Relaxed crystal structures

Ni2SnO4 (Cmmm), relaxed in r2SCAN+U:
{"group": "Cmmm", "cell": {"a": 5.9, "b": 8.635, "c": 3.087}, "sites": [["Sn", "2a", 0, 0, 0], ["Ni", "4f", 0.25, 0.25, 0.5], ["O", "4h", 0.2316, 0, 0.5], ["O", "4i", 0, 0.237, 0]]}

NiO (P63/mmc), relaxed in r2SCAN:
{"group": "P6_3/mmc", "cell": {"a": 2.895, "c": 5.014}, "sites": [["Ni", "2a", 0, 0, 0], ["O", "2c", "1/3", "2/3", 0.25]]}

NiMnO2 (Pmma), relaxed in r2SCAN+U:
{"group": "Pmma", "cell": {"a": 5.218, "b": 2.996, "c": 5.143}, "sites": [["Ni", "2a", 0, 0, 0], ["Mn", "2d", 0, 0.5, 0.5], ["O", "2e", 0.25, 0, 0.3234], ["O", "2f", 0.25, 0.5, 0.8437]]}

ZnNiPtO4 (Imma), relaxed in r2SCAN+U:
{"group": "Imma", "cell": {"a": 5.863, "b": 6.121, "c": 8.557}, "sites": [["Zn", "4e", 0, 0.25, 0.1457], ["Pt", "4b", 0, 0, 0.5], ["Ni", "4d", 0.25, 0.25, 0.75], ["O", "8h", 0, -0.0195, 0.2642], ["O", "8i", 0.2724, 0.25, -0.0036]]}
